Relaxed structures from a DFT study of an O vacancy near the interface of Al2O3 on 4H-SiC(0001)

They can include metastable forms and reference structures, such as a clean host or a free molecule. Learned potentials proposed many of the starting structures, and made any amorphous part.

A periodic cell (Al50C75H4O80Si75, charge +2), relaxed in HSE06:
284
Lattice="11.0974 0 0 -0.4268 11.0892 0 0.2194 0.2714 24.2736" pbc="T T T"
C 8.168 0.794 0.117
C 10.312 3.079 0.232
C 7.302 3.739 0.215
C 4.269 4.429 0.18
C 6.48 6.649 0.225
C 0.438 8.194 0.226
C 8.687 8.911 0.228
C 5.582 9.621 0.178
C 0.054 0.095 0.272
C 5.164 1.51 0.317
C 3.421 7.502 0.281
C 2.581 10.469 0.276
C 2.198 2.328 0.372
C 1.279 5.228 0.371
C 9.452 5.971 0.429
Si 6.475 0.26 0.809
Si 8.594 2.517 0.801
Si 4.732 6.182 0.775
Si 6.894 8.395 0.785
Si 8.998 10.679 0.844
Si 0.447 1.837 0.894
Si 5.597 3.261 0.852
Si 7.722 5.441 0.911
Si 1.702 7 0.887
Si 3.917 9.199 0.904
Si 0.866 9.897 0.886
Si 3.481 1.065 0.986
Si 2.623 4.046 1.007
Si 9.906 7.692 0.996
Si 10.697 4.735 1.07
C 6.465 0.29 2.724
C 8.592 2.515 2.728
C 4.732 6.216 2.708
C 6.907 8.432 2.706
C 9.019 10.662 2.745
C 3.466 1.052 2.828
C 0.483 1.799 2.783
C 5.596 3.262 2.753
C 7.727 5.463 2.793
C 1.744 6.959 2.784
C 9.874 7.701 2.845
C 3.886 9.197 2.775
C 0.906 9.921 2.774
C 2.61 4.019 2.851
C 10.711 4.736 2.894
Si 1.749 0.553 3.419
Si 9.862 1.297 3.396
Si 6.886 2.021 3.369
Si 3.907 2.783 3.436
Si 8.989 4.226 3.44
Si 6.013 4.988 3.392
Si 3.043 5.753 3.421
Si 8.155 7.197 3.411
Si 5.186 7.94 3.353
Si 2.182 8.685 3.41
Si 10.292 9.436 3.417
Si 7.313 10.156 3.373
Si 4.341 10.904 3.412
Si 0.904 3.506 3.467
Si 0.054 6.473 3.469
C 1.756 0.549 5.307
C 9.866 1.295 5.298
C 6.881 2.023 5.279
C 3.9 2.773 5.317
C 0.909 3.505 5.341
C 9.004 4.237 5.326
C 6.02 4.988 5.29
C 3.043 5.737 5.313
C 0.054 6.467 5.344
C 8.158 7.203 5.304
C 5.181 7.94 5.264
C 2.187 8.681 5.302
C 10.294 9.433 5.305
C 7.309 10.156 5.277
C 4.328 10.9 5.298
Si 6.461 0.299 5.914
Si 3.47 1.042 5.917
Si 0.477 1.778 5.935
Si 8.577 2.515 5.934
Si 5.611 3.262 5.92
Si 2.62 4.008 5.938
Si 10.716 4.736 5.95
Si 7.727 5.479 5.928
Si 4.754 6.223 5.921
Si 1.762 6.96 5.945
Si 9.865 7.705 5.933
Si 6.88 8.435 5.917
Si 3.904 9.169 5.909
Si 0.906 9.91 5.922
Si 9.009 10.659 5.917
C 6.454 0.295 7.809
C 3.47 1.039 7.803
C 0.484 1.776 7.823
C 8.574 2.517 7.833
C 5.613 3.263 7.811
C 2.62 4.002 7.825
C 10.719 4.733 7.837
C 7.738 5.484 7.814
C 4.757 6.219 7.812
C 1.761 6.948 7.834
C 9.869 7.707 7.819
C 6.88 8.435 7.811
C 3.902 9.165 7.802
C 0.911 9.9 7.808
C 9.009 10.659 7.808
Si 5.178 1.536 8.424
Si 2.2 2.274 8.433
Si 10.287 3.001 8.443
Si 4.333 4.493 8.438
Si 3.473 7.441 8.44
Si 8.583 8.935 8.445
Si 2.621 10.398 8.413
Si 10.726 11.13 8.418
Si 8.15 0.787 8.451
Si 7.307 3.777 8.463
Si 1.332 5.221 8.46
Si 9.441 5.985 8.45
Si 6.465 6.709 8.456
Si 0.48 8.178 8.454
Si 5.604 9.659 8.45
C 5.169 1.538 10.312
C 10.277 2.983 10.339
C 4.331 4.485 10.334
C 9.461 6.003 10.327
C 6.472 6.707 10.347
C 3.465 7.428 10.335
C 8.584 8.948 10.334
C 2.625 10.39 10.305
C 10.739 11.116 10.306
C 8.135 0.78 10.368
C 2.212 2.272 10.352
C 7.304 3.799 10.383
C 1.33 5.202 10.372
C 0.495 8.171 10.378
C 5.595 9.653 10.362
Si 3.478 1.013 10.903
Si 0.492 1.756 10.868
Si 8.546 2.518 10.905
Si 5.597 3.258 10.948
Si 2.636 4.004 10.942
Si 4.769 6.212 10.938
Si 3.892 9.139 10.926
Si 0.932 9.9 10.9
Si 9.024 10.659 10.935
Si 6.412 0.292 10.967
Si 10.692 4.729 10.955
Si 7.785 5.544 11.038
Si 1.77 6.914 10.956
Si 9.862 7.726 10.964
Si 6.882 8.424 10.995
H 0.601 1.632 12.361
H 4.723 6.19 12.432
O 10.567 4.66 12.539
O 6.188 0.363 12.609
O 3.464 0.91 12.617
O 8.398 2.525 12.563
O 5.519 3.137 12.618
O 2.774 4.035 12.625
O 1.868 6.881 12.63
O 9.77 7.928 12.622
O 6.927 8.315 12.6
O 3.785 9.192 12.587
O 1.001 9.875 12.606
O 9.206 10.749 12.588
O 8.007 5.72 12.673
Al 4.328 10.74 13.445
Al 8.138 7.45 13.527
Al 9.312 4.051 13.616
Al 6.881 2.346 13.713
Al 3.873 2.884 13.673
Al 2.058 8.448 13.677
Al 10.218 9.428 13.733
Al 1.859 0.268 13.816
Al 9.668 0.979 13.839
Al 2.585 5.444 13.892
O 10.354 2.581 14.077
O 10.778 11.144 14.444
O 2.19 1.931 14.515
O 2.745 10.185 14.51
O 8.015 1 14.593
O 5.082 1.874 14.618
O 7.709 3.749 14.601
O 8.717 8.98 14.624
O 2.917 7.106 14.732
O 0.443 8.564 14.698
O 3.926 4.415 14.753
O 1.287 4.581 14.926
Al 0.736 2.845 14.957
O 9.77 5.131 15.072
O 5.18 10.406 15.118
O 7.686 6.842 15.217
Al 7.954 5.141 15.687
Al 6.706 11.163 15.75
Al 0.152 5.444 15.95
Al 3.776 9.642 15.994
Al 8.141 8.397 16.197
Al 4.775 1.349 16.251
Al 4.431 4.37 16.431
Al 2.854 7.134 16.48
Al 0.34 8.415 16.485
O 10.972 2.475 16.558
O 1.037 6.809 16.653
O 2.14 9.007 16.681
O 6.202 4.361 16.776
O 6.434 1.385 16.869
O 4.388 8.057 16.901
O 7.36 10 16.881
O 3.506 11.084 17.032
O 4.016 2.729 17.104
O 9.729 8.462 17.1
O 8.831 5.1 17.312
O 3.252 5.513 17.281
O 0.302 4.725 17.647
Al 6.842 2.95 17.71
Al 9.97 3.661 17.687
O 7.243 7.464 17.684
Al 11.205 1.3 17.814
Al 1.977 10.341 17.882
O 1.804 0.936 18.054
O 8.542 2.666 18.145
Al 5.583 7.78 18.225
Al 1.855 5.163 18.403
Al 8.589 6.511 18.363
Al 3.224 2.034 18.51
O 0.585 9.153 18.535
O 9.622 11.239 18.456
Al 7.09 10.283 18.653
O 5.522 9.47 18.893
Al 9.893 9.118 18.956
O 10.738 2.517 19.123
O 2.31 3.465 19.136
Al 9.06 1.413 19.409
O 6.139 3.465 19.365
O 9.812 7.268 19.387
O 2.714 9.954 19.368
O 7.337 0.782 19.499
O 4.542 1.181 19.472
O 5.329 6.469 19.525
O 8.176 9.299 19.57
O 1.659 6.428 19.666
Al 4.318 10.468 19.699
O 8.109 5.541 19.76
Al 1.734 8.412 19.872
Al 6.452 5.13 19.954
Al 0.998 2.874 20.182
Al 5.83 2.095 20.487
O 3.31 8.09 20.656
O 10.181 9.761 20.85
Al 9.418 6.316 20.914
O 1.525 1.352 20.972
Al 4.405 6.889 21.101
O 9.602 1.193 21.168
O 0.626 4.209 21.192
Al 1.502 5.824 21.442
Al 8.525 9.204 21.383
O 4.497 10.308 21.447
Al 11.137 0.263 21.49
O 1.322 9.129 21.531
O 4.382 2.553 21.61
O 3.396 5.448 21.594
O 11.022 6.863 21.714
O 8.274 7.425 21.7
O 7.178 2.344 21.768
O 6.432 5.158 21.78
O 5.716 7.881 21.858
O 7.271 10.37 21.946
O 9.226 4.718 22.005
Al 2.951 1.432 22.15
Al 3.002 9.32 22.072
Al 8.24 0.957 22.385
Al 7.639 3.967 22.526
Al 5.758 9.6 22.494
Al 3.916 4.063 22.642
Al 6.885 6.798 22.574
Al 0.012 8.489 22.59
Al 10.805 4.252 22.77
O 2.745 10.954 23.044
O 0.4 0.428 23.127
O 3.502 8.02 23.138
O 9.399 9.17 23.092
O 2.575 2.817 23.181
O 1.209 5.282 23.225
H 5.359 1.776 23.497
H 9.712 6.291 23.614

A periodic cell (Al50C75H4O80Si75, charge +1, net moment 1 μB), relaxed in HSE06:
284
Lattice="11.0974 0 0 -0.4268 11.0892 0 0.2194 0.2714 24.2736" pbc="T T T"
C 8.164 0.787 0.127
C 10.307 3.071 0.229
C 7.298 3.735 0.221
C 4.267 4.426 0.183
C 6.471 6.645 0.231
C 0.425 8.197 0.21
C 8.669 8.904 0.247
C 5.572 9.617 0.181
C 0.044 0.083 0.288
C 5.16 1.507 0.323
C 3.414 7.501 0.279
C 2.574 10.467 0.281
C 2.2 2.325 0.373
C 1.273 5.221 0.362
C 9.446 5.967 0.432
Si 6.471 0.255 0.811
Si 8.59 2.51 0.802
Si 4.725 6.179 0.775
Si 6.883 8.391 0.793
Si 0.445 1.831 0.89
Si 5.593 3.259 0.854
Si 7.716 5.438 0.912
Si 1.689 7 0.871
Si 3.908 9.197 0.907
Si 0.86 9.889 0.889
Si 8.988 10.671 0.859
Si 3.476 1.061 0.991
Si 2.62 4.043 1.004
Si 9.9 7.689 0.992
Si 10.691 4.729 1.061
C 6.459 0.287 2.729
C 8.588 2.511 2.732
C 4.725 6.214 2.711
C 6.898 8.429 2.714
C 3.461 1.048 2.833
C 0.479 1.794 2.783
C 5.592 3.259 2.757
C 7.722 5.461 2.797
C 1.737 6.955 2.777
C 9.87 7.697 2.846
C 3.88 9.193 2.78
C 0.902 9.915 2.779
C 9.012 10.658 2.757
C 2.605 4.016 2.851
C 10.707 4.731 2.891
Si 1.744 0.548 3.421
Si 9.858 1.293 3.399
Si 6.882 2.018 3.371
Si 3.902 2.781 3.438
Si 8.985 4.224 3.44
Si 6.008 4.986 3.394
Si 3.036 5.75 3.419
Si 8.15 7.194 3.412
Si 5.178 7.937 3.358
Si 2.176 8.68 3.41
Si 10.288 9.431 3.42
Si 7.306 10.152 3.38
Si 4.335 10.9 3.415
Si 0.899 3.502 3.466
Si 0.049 6.469 3.466
C 1.752 0.547 5.31
C 9.862 1.293 5.301
C 6.876 2.021 5.281
C 3.895 2.771 5.321
C 0.905 3.502 5.342
C 9 4.235 5.327
C 6.015 4.986 5.293
C 3.038 5.735 5.314
C 0.05 6.464 5.343
C 8.154 7.2 5.306
C 5.175 7.937 5.268
C 2.182 8.677 5.304
C 10.29 9.43 5.308
C 7.304 10.153 5.282
C 4.322 10.898 5.302
Si 6.456 0.297 5.917
Si 3.465 1.04 5.921
Si 0.473 1.776 5.939
Si 8.573 2.514 5.936
Si 5.607 3.26 5.924
Si 2.615 4.005 5.941
Si 7.723 5.476 5.931
Si 4.748 6.22 5.924
Si 1.757 6.957 5.948
Si 9.861 7.702 5.935
Si 6.875 8.432 5.919
Si 3.898 9.166 5.912
Si 0.902 9.907 5.926
Si 9.005 10.656 5.921
Si 10.713 4.734 5.951
C 6.449 0.294 7.809
C 3.465 1.038 7.806
C 0.48 1.774 7.827
C 8.569 2.516 7.832
C 5.609 3.261 7.816
C 2.616 4 7.828
C 10.716 4.733 7.837
C 7.735 5.482 7.816
C 4.752 6.217 7.815
C 1.756 6.947 7.836
C 9.866 7.706 7.819
C 6.876 8.432 7.81
C 3.897 9.163 7.805
C 0.907 9.898 7.812
C 9.006 10.657 7.81
Si 5.174 1.534 8.43
Si 2.196 2.273 8.442
Si 10.281 3 8.444
Si 4.329 4.491 8.444
Si 3.468 7.44 8.445
Si 8.579 8.933 8.447
Si 2.617 10.397 8.42
Si 10.723 11.129 8.426
Si 8.144 0.786 8.451
Si 7.304 3.775 8.47
Si 1.329 5.22 8.466
Si 9.438 5.985 8.454
Si 6.461 6.707 8.458
Si 0.476 8.177 8.46
Si 5.601 9.658 8.451
C 5.166 1.537 10.315
C 10.271 2.985 10.335
C 4.327 4.483 10.339
C 9.458 6.006 10.328
C 6.468 6.706 10.347
C 3.46 7.427 10.338
C 8.58 8.946 10.332
C 2.623 10.39 10.309
C 10.735 11.116 10.313
C 8.128 0.78 10.36
C 2.209 2.271 10.36
C 7.304 3.797 10.391
C 1.328 5.204 10.375
C 0.49 8.173 10.38
C 5.594 9.651 10.356
Si 3.477 1.011 10.919
Si 0.483 1.76 10.874
Si 8.545 2.512 10.911
Si 4.766 6.212 10.943
Si 3.893 9.138 10.93
Si 0.932 9.899 10.913
Si 9.013 10.658 10.934
Si 6.408 0.288 10.971
Si 5.595 3.256 10.957
Si 2.632 4.005 10.954
Si 10.688 4.73 10.953
Si 7.783 5.545 11.043
Si 1.765 6.918 10.968
Si 9.858 7.73 10.975
Si 6.879 8.423 10.996
H 0.566 1.666 12.361
H 4.727 6.193 12.435
O 10.566 4.665 12.534
O 6.183 0.348 12.607
O 3.474 0.908 12.625
O 8.41 2.49 12.57
O 5.522 3.137 12.622
O 2.77 4.038 12.635
O 1.851 6.888 12.637
O 9.764 7.939 12.63
O 6.924 8.312 12.598
O 3.811 9.187 12.581
O 1.01 9.869 12.608
O 9.157 10.751 12.581
O 8.005 5.727 12.673
Al 8.131 7.455 13.545
Al 4.333 10.714 13.454
Al 9.329 4.077 13.638
Al 6.878 2.356 13.738
Al 3.862 2.878 13.689
Al 2.023 8.439 13.719
Al 9.638 1.017 13.804
Al 10.197 9.446 13.758
Al 1.85 0.246 13.859
Al 2.569 5.437 13.925
O 10.35 2.606 14.095
O 10.749 11.173 14.374
O 2.196 1.931 14.513
O 2.744 10.156 14.511
O 7.999 1.011 14.603
O 5.094 1.899 14.634
O 7.719 3.763 14.595
O 8.697 8.98 14.636
O 2.894 7.092 14.744
O 0.43 8.601 14.726
O 3.922 4.414 14.764
O 1.273 4.579 14.945
Al 0.736 2.833 14.986
O 9.77 5.167 15.064
O 5.182 10.402 15.121
O 7.674 6.84 15.226
Al 7.963 5.142 15.71
Al 6.699 11.165 15.766
Al 0.142 5.466 15.977
Al 3.78 9.649 16.026
Al 8.134 8.392 16.219
Al 4.763 1.387 16.267
Al 4.446 4.406 16.441
Al 2.84 7.17 16.5
Al 0.346 8.5 16.546
O 11.009 2.416 16.57
O 1.007 6.84 16.663
O 2.201 8.957 16.725
O 6.229 4.381 16.772
O 6.426 1.39 16.88
O 4.439 8.051 16.881
O 7.359 10.008 16.902
O 3.454 11.131 16.981
O 4.048 2.776 17.138
O 9.702 8.433 17.126
O 8.875 5.073 17.317
O 3.26 5.542 17.285
O 0.337 4.699 17.648
Al 0.189 1.087 17.7
Al 6.862 2.957 17.706
Al 10.035 3.582 17.704
O 7.255 7.447 17.697
Al 1.875 10.433 17.813
O 8.553 2.643 18.119
Al 5.599 7.789 18.224
O 1.872 1.072 18.297
Al 1.873 5.177 18.416
Al 8.613 6.488 18.36
O 9.61 11.19 18.519
Al 3.287 2.112 18.583
O 0.565 9.077 18.573
Al 7.11 10.304 18.683
O 5.535 9.483 18.898
Al 9.882 9.096 18.962
O 10.735 2.476 19.11
O 2.366 3.542 19.2
O 2.696 9.956 19.276
Al 9.117 1.425 19.404
O 6.157 3.46 19.363
O 9.803 7.251 19.41
O 7.36 0.809 19.536
O 4.591 1.175 19.476
O 5.336 6.467 19.527
O 8.171 9.289 19.606
O 1.679 6.437 19.682
Al 4.285 10.451 19.676
O 8.111 5.524 19.763
Al 1.761 8.43 19.836
Al 6.455 5.124 19.956
Al 1.013 2.841 20.133
Al 5.899 2.054 20.466
O 3.349 8.13 20.627
Al 9.414 6.304 20.921
O 10.187 9.722 20.93
O 1.523 1.36 21.03
Al 4.403 6.896 21.084
O 9.616 1.187 21.188
O 0.626 4.18 21.176
Al 1.486 5.811 21.43
Al 8.508 9.191 21.406
O 4.484 10.322 21.439
Al 11.146 0.263 21.5
O 1.345 9.122 21.513
O 4.407 2.55 21.606
O 3.4 5.463 21.606
O 11.014 6.854 21.726
O 8.267 7.407 21.714
O 7.195 2.341 21.788
O 6.43 5.15 21.787
O 5.713 7.882 21.863
O 9.227 4.704 22.014
O 7.26 10.37 21.959
Al 2.979 1.435 22.144
Al 3.006 9.324 22.064
Al 8.253 0.951 22.387
Al 7.641 3.962 22.529
Al -0.011 8.522 22.542
Al 5.743 9.604 22.489
Al 3.93 4.063 22.629
Al 6.873 6.79 22.577
Al 10.812 4.22 22.749
O 0.373 0.369 23.147
O 3.506 8.033 23.138
O 9.361 9.152 23.119
O 2.746 10.956 23.053
O 2.599 2.811 23.189
O 1.207 5.256 23.219
H 5.355 1.775 23.503
H 9.713 6.286 23.617

A periodic cell (Al50C75H4O80Si75), relaxed in HSE06:
284
Lattice="11.0974 0 0 -0.4268 11.0892 0 0.2194 0.2714 24.2736" pbc="T T T"
C 8.165 0.788 0.121
C 10.315 3.075 0.225
C 7.303 3.738 0.215
C 4.27 4.43 0.18
C 6.473 6.647 0.226
C 0.426 8.2 0.206
C 8.668 8.905 0.249
C 5.572 9.619 0.182
C 0.045 0.081 0.285
C 5.163 1.51 0.321
C 3.416 7.509 0.277
C 2.576 10.472 0.273
C 2.204 2.329 0.372
C 1.279 5.229 0.371
C 9.449 5.971 0.43
Si 6.473 0.257 0.806
Si 8.595 2.512 0.794
Si 5.597 3.262 0.849
Si 4.727 6.184 0.77
Si 6.883 8.393 0.792
Si 0.449 1.832 0.883
Si 7.72 5.44 0.906
Si 1.691 7.008 0.871
Si 3.908 9.203 0.905
Si 0.863 9.891 0.885
Si 8.989 10.673 0.855
Si 3.479 1.065 0.987
Si 2.624 4.048 1.004
Si 9.903 7.693 0.989
Si 10.695 4.733 1.058
C 6.461 0.29 2.727
C 8.591 2.515 2.727
C 4.727 6.22 2.708
C 6.898 8.432 2.713
C 3.464 1.052 2.831
C 0.483 1.796 2.778
C 5.594 3.263 2.754
C 7.723 5.465 2.792
C 1.741 6.962 2.777
C 9.873 7.701 2.844
C 3.881 9.199 2.78
C 0.906 9.918 2.777
C 9.014 10.661 2.755
C 2.609 4.019 2.85
C 10.709 4.735 2.888
Si 1.748 0.551 3.42
Si 9.861 1.296 3.394
Si 6.884 2.022 3.367
Si 3.904 2.784 3.437
Si 8.988 4.228 3.435
Si 6.009 4.991 3.39
Si 3.038 5.754 3.417
Si 8.152 7.198 3.408
Si 5.178 7.943 3.359
Si 2.178 8.686 3.413
Si 10.291 9.435 3.419
Si 7.308 10.156 3.378
Si 4.337 10.905 3.416
Si 0.902 3.504 3.462
Si 0.052 6.473 3.463
C 1.754 0.551 5.308
C 9.865 1.297 5.296
C 6.878 2.026 5.276
C 3.897 2.774 5.319
C 0.907 3.505 5.338
C 9.001 4.24 5.321
C 6.015 4.993 5.288
C 3.039 5.739 5.31
C 0.052 6.469 5.339
C 8.153 7.207 5.301
C 5.173 7.946 5.271
C 2.184 8.684 5.307
C 10.294 9.435 5.307
C 7.306 10.158 5.279
C 4.323 10.903 5.303
Si 6.457 0.301 5.916
Si 3.466 1.044 5.927
Si 0.476 1.779 5.939
Si 8.576 2.517 5.929
Si 5.609 3.267 5.92
Si 2.616 4.009 5.939
Si 10.715 4.738 5.947
Si 7.724 5.483 5.925
Si 4.747 6.228 5.925
Si 1.76 6.961 5.947
Si 9.861 7.707 5.931
Si 6.875 8.439 5.92
Si 3.895 9.176 5.924
Si 0.905 9.914 5.934
Si 9.008 10.661 5.922
C 6.449 0.298 7.803
C 3.466 1.045 7.81
C 0.482 1.777 7.822
C 8.573 2.518 7.819
C 5.614 3.271 7.806
C 2.617 4.005 7.824
C 10.718 4.737 7.829
C 7.736 5.49 7.806
C 4.749 6.227 7.814
C 1.759 6.952 7.831
C 9.864 7.71 7.809
C 6.873 8.44 7.809
C 3.89 9.178 7.82
C 0.91 9.906 7.818
C 9.008 10.662 7.809
Si 8.144 0.79 8.447
Si 5.179 1.542 8.424
Si 2.195 2.278 8.448
Si 10.285 3.003 8.439
Si 4.33 4.499 8.438
Si 9.44 5.99 8.447
Si 8.579 8.936 8.446
Si 10.725 11.133 8.439
Si 7.315 3.78 8.455
Si 1.33 5.227 8.463
Si 6.46 6.713 8.454
Si 3.465 7.453 8.456
Si 0.474 8.18 8.455
Si 5.597 9.665 8.461
Si 2.61 10.415 8.457
C 8.123 0.783 10.35
C 5.18 1.555 10.295
C 10.274 2.987 10.317
C 4.333 4.492 10.332
C 9.458 6.006 10.319
C 6.467 6.71 10.336
C 0.483 8.166 10.348
C 8.576 8.945 10.328
C 10.733 11.119 10.323
C 2.202 2.285 10.356
C 7.327 3.803 10.369
C 1.329 5.208 10.37
C 3.456 7.447 10.353
C 5.585 9.659 10.367
C 2.607 10.428 10.365
Si 0.479 1.765 10.903
Si 8.558 2.51 10.903
Si 5.629 3.271 10.915
Si 2.631 4.008 10.944
Si 10.686 4.727 10.944
Si 4.766 6.224 10.941
Si 9.009 10.662 10.923
Si 6.403 0.298 10.981
Si 3.492 1.072 10.96
Si 7.785 5.55 11.033
Si 1.753 6.925 10.971
Si 9.859 7.726 10.97
Si 6.874 8.426 10.998
Si 3.876 9.17 10.956
Si 0.903 9.88 10.966
H 0.513 1.717 12.377
H 4.737 6.196 12.431
O 10.566 4.653 12.525
O 6.175 0.351 12.61
O 3.64 1.171 12.635
O 8.441 2.46 12.565
O 5.626 3.198 12.587
O 2.793 4.022 12.624
O 1.834 6.885 12.634
O 9.753 7.901 12.625
O 6.91 8.294 12.595
O 3.745 9.263 12.609
O 0.867 9.665 12.613
O 9.13 10.749 12.563
O 7.986 5.725 12.658
Al 4.047 2.918 13.541
Al 8.11 7.423 13.549
Al 4.24 10.84 13.477
Al 6.913 2.358 13.746
Al 9.368 4.063 13.663
Al 2.035 8.511 13.67
Al 10.165 9.442 13.711
Al 9.576 1.024 13.799
Al 2.556 5.411 13.931
O 10.345 2.591 14.139
O 10.443 11.094 14.543
O 7.955 1.022 14.603
O 5.144 1.953 14.629
O 7.747 3.762 14.588
O 8.69 8.897 14.614
O 2.726 10.118 14.606
O 3.941 4.391 14.726
O 2.875 7.076 14.722
O 0.488 8.846 14.845
O 2.017 1.61 14.93
O 1.278 4.512 14.953
Al 1.067 10.977 15.039
Al 0.719 2.758 15.073
O 9.776 5.189 15.052
O 5.146 10.466 15.132
O 7.639 6.806 15.236
Al 7.971 5.125 15.721
Al 6.674 11.181 15.78
Al 0.147 5.431 15.977
Al 3.82 9.609 16.059
Al 4.726 1.373 16.233
Al 8.136 8.372 16.214
Al 4.442 4.377 16.415
Al 2.848 7.147 16.476
O 0.983 6.84 16.605
Al 0.366 8.52 16.647
O 10.959 2.372 16.65
O 6.224 4.362 16.757
O 4.513 8.005 16.826
O 2.284 8.874 16.836
O 6.383 1.372 16.889
O 7.354 10.007 16.893
O 3.472 11.109 17.018
O 4.036 2.763 17.131
O 9.692 8.435 17.144
O 8.889 5.062 17.322
O 3.255 5.523 17.263
Al 0.271 0.829 17.422
O 0.35 4.68 17.635
Al 6.846 2.934 17.689
O 7.278 7.444 17.709
Al 10.039 3.544 17.764
Al 1.889 10.451 17.799
O 8.526 2.598 18.048
Al 5.618 7.777 18.205
O 1.822 1.085 18.359
Al 1.879 5.152 18.412
Al 8.633 6.477 18.357
O 9.685 11.214 18.504
Al 3.258 2.097 18.57
O 0.558 9.042 18.575
Al 7.099 10.315 18.677
O 5.526 9.477 18.886
Al 9.877 9.091 18.971
O 2.362 3.541 19.201
O 10.572 2.671 19.293
O 2.668 9.979 19.303
Al 9.165 1.449 19.373
O 6.164 3.454 19.357
O 9.803 7.251 19.419
O 7.368 0.814 19.537
O 4.584 1.177 19.48
O 5.351 6.456 19.514
O 8.176 9.318 19.607
O 1.692 6.429 19.672
Al 4.273 10.454 19.663
O 8.123 5.517 19.765
Al 1.775 8.422 19.82
Al 6.469 5.112 19.945
Al 0.987 2.834 20.114
Al 5.913 2.042 20.448
O 3.366 8.129 20.608
Al 9.42 6.295 20.921
O 10.2 9.69 20.945
O 1.508 1.365 21.045
Al 4.417 6.891 21.056
O 9.607 1.125 21.19
O 0.69 4.177 21.206
Al 1.503 5.809 21.425
Al 8.507 9.19 21.407
O 4.489 10.316 21.429
Al 11.149 0.254 21.492
O 1.358 9.094 21.509
O 4.415 2.552 21.608
O 3.418 5.471 21.606
O 11.018 6.842 21.727
O 8.27 7.403 21.71
O 7.2 2.335 21.788
O 6.442 5.143 21.782
O 5.715 7.87 21.857
O 9.243 4.7 22.018
Al 3.012 9.326 22.047
O 7.25 10.354 21.968
Al 2.977 1.443 22.129
Al 8.252 0.936 22.374
Al 7.655 3.954 22.52
Al -0.015 8.523 22.524
Al 5.733 9.591 22.487
Al 3.937 4.063 22.621
Al 6.878 6.782 22.57
Al 10.838 4.222 22.74
O 2.751 10.961 23.046
O 0.377 0.336 23.146
O 3.521 8.056 23.14
O 9.353 9.144 23.123
O 2.607 2.813 23.191
O 1.222 5.271 23.232
H 5.357 1.778 23.501
H 9.719 6.287 23.616
